Relaxed structures from a DFT study of CN adsorbed on Ru(10-15)

They can include metastable forms and reference structures, such as a clean host or a free molecule. Learned potentials proposed many of the starting structures, and made any amorphous part.

A slab (CNRu80), relaxed in rev-vdW-DF2 with the first 40 atoms held:
82
Lattice="12.5651 0 0 -1.1695 10.7792 0 0 0 20" pbc="T T F"
Ru 6.883 0.747 6
Ru 6.591 3.442 6
Ru 6.299 6.136 6
Ru 6.006 8.831 6
Ru 0.308 0.034 6.134
Ru 0.016 2.728 6.134
Ru -0.276 5.423 6.134
Ru -0.569 8.118 6.134
Ru 4.544 1.856 6.803
Ru 4.252 4.551 6.803
Ru 3.96 7.246 6.803
Ru 3.667 9.941 6.803
Ru 10.535 1.143 6.937
Ru 10.242 3.838 6.937
Ru 9.95 6.533 6.937
Ru 9.657 9.227 6.937
Ru 2.498 0.271 7.607
Ru 2.205 2.966 7.607
Ru 1.913 5.661 7.607
Ru 1.621 8.355 7.607
Ru 8.196 2.252 7.741
Ru 7.903 4.947 7.741
Ru 7.611 7.642 7.741
Ru 7.318 10.337 7.741
Ru 0.159 1.381 8.411
Ru -0.134 4.075 8.411
Ru -0.426 6.77 8.411
Ru -0.718 9.465 8.411
Ru 6.149 0.667 8.544
Ru 5.857 3.362 8.544
Ru 5.564 6.057 8.544
Ru 5.272 8.752 8.544
Ru 10.385 2.49 9.214
Ru 10.092 5.185 9.214
Ru 9.8 7.88 9.214
Ru 9.508 10.574 9.214
Ru 3.81 1.777 9.348
Ru 3.518 4.471 9.348
Ru 3.225 7.166 9.348
Ru 2.933 9.861 9.348
Ru 8.333 0.911 10.008
Ru 8.056 3.6 10.007
Ru 7.748 6.288 10.009
Ru 7.443 8.988 9.992
Ru 1.766 0.193 10.121
Ru 1.475 2.887 10.114
Ru 1.186 5.58 10.115
Ru 0.891 8.274 10.123
Ru 5.997 2.024 10.798
Ru 5.706 4.7 10.8
Ru 5.421 7.417 10.804
Ru 5.128 10.088 10.805
Ru 11.091 9.383 10.939
Ru 11.982 1.285 10.958
Ru 11.676 3.994 10.952
Ru 11.393 6.704 10.958
Ru 3.635 3.124 11.643
Ru 3.35 5.815 11.649
Ru 3.049 8.515 11.644
Ru 3.926 0.42 11.653
Ru 9.628 2.405 11.735
Ru 9.335 5.104 11.733
Ru 9.055 7.732 11.703
Ru 8.749 10.558 11.703
Ru 1.606 1.558 12.326
Ru 1.279 4.229 12.328
Ru 1.023 6.901 12.326
Ru 0.694 9.619 12.329
Ru 7.526 0.847 12.473
Ru 7.266 3.516 12.474
Ru 6.947 6.178 12.476
Ru 6.718 8.911 12.609
Ru 11.912 2.659 13.096
Ru 11.619 5.348 13.097
Ru 11.28 8.056 13.136
Ru 10.99 10.72 13.137
Ru 5.308 1.94 13.232
Ru 5.021 4.633 13.237
Ru 4.739 7.334 13.233
C 8.672 9.119 13.234
Ru 4.448 10.025 13.236
N 9.788 9.24 13.917

A slab (CNRu80), relaxed in rev-vdW-DF2 with the first 40 atoms held:
82
Lattice="12.5651 0 0 -1.1695 10.7792 0 0 0 20" pbc="T T F"
Ru 6.883 0.747 6
Ru 6.591 3.442 6
Ru 6.299 6.136 6
Ru 6.006 8.831 6
Ru 0.308 0.034 6.134
Ru 0.016 2.728 6.134
Ru -0.276 5.423 6.134
Ru -0.569 8.118 6.134
Ru 4.544 1.856 6.803
Ru 4.252 4.551 6.803
Ru 3.96 7.246 6.803
Ru 3.667 9.941 6.803
Ru 10.535 1.143 6.937
Ru 10.242 3.838 6.937
Ru 9.95 6.533 6.937
Ru 9.657 9.227 6.937
Ru 2.498 0.271 7.607
Ru 2.205 2.966 7.607
Ru 1.913 5.661 7.607
Ru 1.621 8.355 7.607
Ru 8.196 2.252 7.741
Ru 7.903 4.947 7.741
Ru 7.611 7.642 7.741
Ru 7.318 10.337 7.741
Ru 0.159 1.381 8.411
Ru -0.134 4.075 8.411
Ru -0.426 6.77 8.411
Ru -0.718 9.465 8.411
Ru 6.149 0.667 8.544
Ru 5.857 3.362 8.544
Ru 5.564 6.057 8.544
Ru 5.272 8.752 8.544
Ru 10.385 2.49 9.214
Ru 10.092 5.185 9.214
Ru 9.8 7.88 9.214
Ru 9.508 10.574 9.214
Ru 3.81 1.777 9.348
Ru 3.518 4.471 9.348
Ru 3.225 7.166 9.348
Ru 2.933 9.861 9.348
Ru 8.32 0.903 9.984
Ru 8.056 3.603 10.015
Ru 7.767 6.295 10.008
Ru 7.47 8.989 10.015
Ru 1.769 0.19 10.123
Ru 1.477 2.888 10.121
Ru 1.179 5.585 10.108
Ru 0.891 8.27 10.109
Ru 5.997 2.005 10.808
Ru 5.705 4.718 10.793
Ru 5.415 7.396 10.794
Ru 5.119 10.109 10.807
Ru 11.979 1.3 10.933
Ru 11.384 6.689 10.946
Ru 11.684 3.982 10.955
Ru 11.095 9.396 10.955
Ru 3.923 0.43 11.64
Ru 3.639 3.115 11.646
Ru 3.34 5.818 11.638
Ru 3.054 8.509 11.643
Ru 9.624 2.459 11.73
Ru 9.334 5.1 11.74
Ru 9.042 7.8 11.738
Ru 8.757 10.439 11.732
Ru 1.584 1.537 12.338
Ru 1.328 4.261 12.319
Ru 0.989 6.923 12.322
Ru 0.746 9.59 12.32
Ru 7.226 3.549 12.471
Ru 6.97 6.21 12.472
Ru 6.647 8.865 12.472
Ru 7.529 0.819 12.567
Ru 11.915 2.642 13.127
Ru 11.616 5.362 13.096
Ru 11.325 8.033 13.097
Ru 11.037 10.756 13.125
Ru 5.305 1.945 13.239
Ru 5.011 4.637 13.23
Ru 4.723 7.326 13.233
Ru 4.426 10.019 13.236
N 9.409 1.019 13.31
C 10.646 1.154 13.693

A slab (CNRu80), relaxed in rev-vdW-DF2 with the first 40 atoms held:
82
Lattice="12.5651 0 0 -1.1695 10.7792 0 0 0 20" pbc="T T F"
Ru 6.883 0.747 6
Ru 6.591 3.442 6
Ru 6.299 6.136 6
Ru 6.006 8.831 6
Ru 0.308 0.034 6.134
Ru 0.016 2.728 6.134
Ru -0.276 5.423 6.134
Ru -0.569 8.118 6.134
Ru 4.544 1.856 6.803
Ru 4.252 4.551 6.803
Ru 3.96 7.246 6.803
Ru 3.667 9.941 6.803
Ru 10.535 1.143 6.937
Ru 10.242 3.838 6.937
Ru 9.95 6.533 6.937
Ru 9.657 9.227 6.937
Ru 2.498 0.271 7.607
Ru 2.205 2.966 7.607
Ru 1.913 5.661 7.607
Ru 1.621 8.355 7.607
Ru 8.196 2.252 7.741
Ru 7.903 4.947 7.741
Ru 7.611 7.642 7.741
Ru 7.318 10.337 7.741
Ru 0.159 1.381 8.411
Ru -0.134 4.075 8.411
Ru -0.426 6.77 8.411
Ru -0.718 9.465 8.411
Ru 6.149 0.667 8.544
Ru 5.857 3.362 8.544
Ru 5.564 6.057 8.544
Ru 5.272 8.752 8.544
Ru 10.385 2.49 9.214
Ru 10.092 5.185 9.214
Ru 9.8 7.88 9.214
Ru 9.508 10.574 9.214
Ru 3.81 1.777 9.348
Ru 3.518 4.471 9.348
Ru 3.225 7.166 9.348
Ru 2.933 9.861 9.348
Ru 8.352 0.906 10.004
Ru 8.053 3.599 10.007
Ru 7.767 6.299 10.004
Ru 7.46 8.988 10.017
Ru 1.766 0.188 10.128
Ru 1.477 2.886 10.118
Ru 1.18 5.584 10.127
Ru 0.866 8.274 10.113
Ru 6.004 2.01 10.795
Ru 5.711 4.716 10.794
Ru 5.413 7.391 10.812
Ru 5.117 10.112 10.814
Ru 11.966 1.3 10.934
Ru 11.673 3.994 10.935
Ru 11.385 6.689 10.928
Ru 11.093 9.384 10.925
Ru 3.922 0.442 11.637
Ru 3.637 3.121 11.646
Ru 3.339 5.799 11.637
Ru 3.094 8.516 11.553
Ru 9.63 2.41 11.741
Ru 9.332 5.095 11.745
Ru 8.737 10.495 11.748
Ru 9.011 7.796 11.774
Ru 1.57 1.532 12.33
Ru 1.28 4.229 12.331
Ru 0.981 6.884 12.414
Ru 0.681 9.654 12.414
Ru 7.584 0.842 12.463
Ru 7.256 3.517 12.47
Ru 7.002 6.196 12.466
Ru 6.671 8.902 12.485
Ru 11.89 2.655 13.079
Ru 11.585 5.348 13.079
Ru 11.163 8.03 13.077
Ru 10.997 10.736 13.075
Ru 5.326 1.926 13.223
Ru 5.026 4.651 13.223
Ru 4.721 7.311 13.276
Ru 4.423 10.04 13.277
C 1.981 8.392 13.385
N 3.164 8.522 13.941
